Relaxed structures from a DFT study of these cases:
- solid SnBr4; molecular crystal, 4 formula units per primitive cell
- gaseous SnBr4; 4 formula units per primitive cell

They can include metastable forms, forms that only their symmetry keeps from distorting, and reference structures, such as a clean host or a free molecule. Many lattices were held, and may come from another functional.

The crystal (SnBr4), relaxed in rev-vdW-DF2 with the lattice free:
{"group": "P2_1/c", "cell": {"a": 10.27, "b": 6.934, "c": 10.385, "beta": 101.79}, "sites": [["Br", "4e", 0.0634, 0.0879, 0.6953], ["Br", "4e", 0.1872, 0.583, 0.5682], ["Br", "4e", 0.3128, 0.0921, 0.4411], ["Br", "4e", 0.4464, 0.5772, 0.3187], ["Sn", "4e", 0.2536, 0.5802, 0.1302]]}
